Relaxed structures from a DFT study of the reaction Sn (adatom) + Ge (top layer) → Sn (top layer) + Ge (adatom) (an adatom's exchange into the top layer) on clean Si(001)-2×1, with its top layer of Ge

They can include metastable forms and reference structures, such as a clean host or a free molecule. Learned potentials proposed many of the starting structures, and made any amorphous part.

A slab (Ge16H32Si96Sn), relaxed in r2SCAN+rVV10 with the first 64 atoms held:
145
Lattice="15.3748 0 0 0 15.3748 0 0 0 22.5" pbc="T T F"
H 1.922 0.789 6
H 5.766 0.789 6
H 9.609 0.789 6
H 13.453 0.789 6
H 1.922 3.055 6
H 5.766 3.055 6
H 9.609 3.055 6
H 13.453 3.055 6
H 1.922 4.633 6
H 5.766 4.633 6
H 9.609 4.633 6
H 13.453 4.633 6
H 1.922 6.899 6
H 5.766 6.899 6
H 9.609 6.899 6
H 13.453 6.899 6
H 1.922 8.476 6
H 5.766 8.476 6
H 9.609 8.476 6
H 13.453 8.476 6
H 1.922 10.742 6
H 5.766 10.742 6
H 9.609 10.742 6
H 13.453 10.742 6
H 1.922 12.32 6
H 5.766 12.32 6
H 9.609 12.32 6
H 13.453 12.32 6
H 1.922 14.586 6
H 5.766 14.586 6
H 9.609 14.586 6
H 13.453 14.586 6
Si 1.922 1.922 6.968
Si 5.766 1.922 6.968
Si 9.609 1.922 6.968
Si 13.453 1.922 6.968
Si 1.922 5.766 6.968
Si 5.766 5.766 6.968
Si 9.609 5.766 6.968
Si 13.453 5.766 6.968
Si 1.922 9.609 6.968
Si 5.766 9.609 6.968
Si 9.609 9.609 6.968
Si 13.453 9.609 6.968
Si 1.922 13.453 6.968
Si 5.766 13.453 6.968
Si 9.609 13.453 6.968
Si 13.453 13.453 6.968
Si 0 1.922 8.327
Si 3.844 1.922 8.327
Si 7.687 1.922 8.327
Si 11.531 1.922 8.327
Si 0 5.766 8.327
Si 3.844 5.766 8.327
Si 7.687 5.766 8.327
Si 11.531 5.766 8.327
Si 0 9.609 8.327
Si 3.844 9.609 8.327
Si 7.687 9.609 8.327
Si 11.531 9.609 8.327
Si 0 13.453 8.327
Si 3.844 13.453 8.327
Si 7.687 13.453 8.327
Si 11.531 13.453 8.327
Si 7.638 0 9.685
Si 11.547 0 9.684
Si 3.887 3.844 9.692
Si 7.665 3.847 9.692
Si 11.583 3.843 9.685
Si 15.369 3.844 9.692
Si 3.854 7.688 9.682
Si 7.642 7.681 9.675
Si 11.544 7.684 9.679
Si 15.321 7.686 9.685
Si 3.886 11.532 9.679
Si 7.684 11.538 9.671
Si 11.58 11.533 9.681
Si 15.354 11.534 9.68
Si 3.858 15.372 9.686
Si 15.331 15.371 9.692
Si 9.588 0 10.964
Si 9.631 3.845 10.964
Si 1.947 3.856 10.991
Si 1.896 7.662 10.968
Si 9.587 7.68 10.957
Si 1.934 11.521 10.962
Si 9.632 11.532 10.963
Si 1.908 15.367 10.982
Si 5.741 0.011 11.121
Si 13.431 0.002 11.122
Si 13.479 3.842 11.121
Si 5.778 3.863 11.135
Si 5.751 7.669 11.097
Si 13.421 7.675 11.114
Si 13.472 11.53 11.116
Si 5.798 11.552 11.084
Si 1.925 1.917 12.314
Si 9.612 1.922 12.298
Si 1.954 5.773 12.343
Si 9.608 5.767 12.306
Si 1.861 9.596 12.279
Si 9.601 9.603 12.286
Si 1.939 13.427 12.318
Si 9.615 13.452 12.302
Si 5.787 9.621 12.427
Si 5.765 1.933 12.519
Si 13.461 1.921 12.522
Si 5.733 5.782 12.549
Si 13.464 5.76 12.521
Si 13.424 9.601 12.497
Si 5.788 13.457 12.507
Si 13.45 13.452 12.515
Si 3.768 9.642 13.619
Si 0.081 1.798 13.807
Si 7.765 1.808 13.788
Si 11.46 2.047 13.791
Si 3.778 2.086 13.807
Si 11.461 5.632 13.796
Si 0.084 5.898 13.802
Si 7.748 5.906 13.79
Si 0.029 9.412 13.782
Si 7.74 9.493 13.761
Si 11.437 9.728 13.781
Si 11.458 13.317 13.801
Si 3.807 13.377 13.805
Si 0.074 13.581 13.795
Si 7.769 13.596 13.795
Si 3.745 5.752 13.863
Ge 2.91 0.046 14.632
Ge 0.953 3.853 14.613
Ge 8.621 3.862 14.603
Ge 10.584 7.679 14.606
Ge 0.818 11.481 14.579
Ge 8.6 11.533 14.601
Ge 10.598 15.373 14.604
Ge 3.07 7.736 15.084
Ge 3.234 11.484 15.208
Ge 8.214 0.016 15.405
Ge 11.004 3.84 15.405
Ge 3.327 3.884 15.405
Ge 0.52 7.684 15.427
Ge 8.179 7.711 15.387
Ge 10.988 11.516 15.404
Ge 0.524 15.371 15.417
Sn 4.818 9.425 16.18

A slab (Ge16H32Si96Sn), relaxed in r2SCAN+rVV10 with the first 64 atoms held:
145
Lattice="15.3748 0 0 0 15.3748 0 0 0 22.5" pbc="T T F"
H 1.922 0.789 6
H 5.766 0.789 6
H 9.609 0.789 6
H 13.453 0.789 6
H 1.922 3.055 6
H 5.766 3.055 6
H 9.609 3.055 6
H 13.453 3.055 6
H 1.922 4.633 6
H 5.766 4.633 6
H 9.609 4.633 6
H 13.453 4.633 6
H 1.922 6.899 6
H 5.766 6.899 6
H 9.609 6.899 6
H 13.453 6.899 6
H 1.922 8.476 6
H 5.766 8.476 6
H 9.609 8.476 6
H 13.453 8.476 6
H 1.922 10.742 6
H 5.766 10.742 6
H 9.609 10.742 6
H 13.453 10.742 6
H 1.922 12.32 6
H 5.766 12.32 6
H 9.609 12.32 6
H 13.453 12.32 6
H 1.922 14.586 6
H 5.766 14.586 6
H 9.609 14.586 6
H 13.453 14.586 6
Si 1.922 1.922 6.968
Si 5.766 1.922 6.968
Si 9.609 1.922 6.968
Si 13.453 1.922 6.968
Si 1.922 5.766 6.968
Si 5.766 5.766 6.968
Si 9.609 5.766 6.968
Si 13.453 5.766 6.968
Si 1.922 9.609 6.968
Si 5.766 9.609 6.968
Si 9.609 9.609 6.968
Si 13.453 9.609 6.968
Si 1.922 13.453 6.968
Si 5.766 13.453 6.968
Si 9.609 13.453 6.968
Si 13.453 13.453 6.968
Si 0 1.922 8.327
Si 3.844 1.922 8.327
Si 7.687 1.922 8.327
Si 11.531 1.922 8.327
Si 0 5.766 8.327
Si 3.844 5.766 8.327
Si 7.687 5.766 8.327
Si 11.531 5.766 8.327
Si 0 9.609 8.327
Si 3.844 9.609 8.327
Si 7.687 9.609 8.327
Si 11.531 9.609 8.327
Si 0 13.453 8.327
Si 3.844 13.453 8.327
Si 7.687 13.453 8.327
Si 11.531 13.453 8.327
Si 3.836 0.008 9.67
Si 7.647 0.003 9.676
Si 11.546 0.003 9.679
Si 15.329 0.001 9.683
Si 3.899 3.843 9.685
Si 7.675 3.84 9.687
Si 11.574 3.838 9.693
Si 15.362 3.844 9.683
Si 3.865 7.694 9.698
Si 7.645 7.686 9.689
Si 11.535 7.686 9.69
Si 15.331 7.687 9.688
Si 3.884 11.524 9.674
Si 7.676 11.532 9.684
Si 11.582 11.53 9.683
Si 15.363 11.528 9.676
Si 1.946 3.846 10.961
Si 9.622 3.828 10.988
Si 1.902 7.704 10.982
Si 9.583 7.695 10.992
Si 1.939 11.527 10.96
Si 9.635 11.506 10.97
Si 1.895 15.364 10.98
Si 9.594 15.352 10.968
Si 5.729 0.036 11.064
Si 13.431 0.003 11.106
Si 13.477 3.845 11.119
Si 5.796 3.856 11.125
Si 5.761 7.707 11.134
Si 13.428 7.678 11.11
Si 5.775 11.513 11.095
Si 13.484 11.517 11.104
Si 1.916 1.925 12.303
Si 9.586 1.883 12.324
Si 1.924 5.767 12.301
Si 9.607 5.757 12.316
Si 1.924 9.633 12.327
Si 9.58 9.615 12.341
Si 1.934 13.43 12.312
Si 9.668 13.43 12.299
Si 5.725 13.484 12.391
Si 5.743 1.925 12.511
Si 13.457 1.921 12.509
Si 5.769 5.778 12.522
Si 13.447 5.762 12.518
Si 5.805 9.625 12.55
Si 13.443 9.594 12.499
Si 13.483 13.448 12.477
Si 7.723 13.523 13.592
Si 0.071 1.788 13.799
Si 7.721 1.833 13.819
Si 11.459 2.046 13.788
Si 3.764 2.089 13.8
Si 3.773 5.632 13.795
Si 11.454 5.637 13.806
Si 0.072 5.885 13.79
Si 7.755 5.931 13.813
Si 0.05 9.479 13.791
Si 3.796 9.713 13.794
Si 11.459 9.733 13.785
Si 11.522 13.257 13.776
Si 3.811 13.382 13.767
Si 0.075 13.56 13.779
Si 7.794 9.611 13.872
Ge 2.915 0.035 14.566
Ge 0.933 3.839 14.612
Ge 8.619 3.887 14.64
Ge 2.906 7.676 14.581
Ge 10.587 7.694 14.612
Ge 10.737 15.32 14.582
Ge 0.854 11.517 14.668
Ge 8.536 11.607 15.065
Ge 8.324 15.308 15.221
Ge 11.009 3.833 15.414
Ge 3.317 3.86 15.422
Ge 0.527 7.682 15.394
Ge 8.215 7.734 15.411
Ge 11.067 11.518 15.413
Ge 0.54 15.356 15.39
Sn 3.411 11.563 15.673
Ge 6.942 13.266 15.947
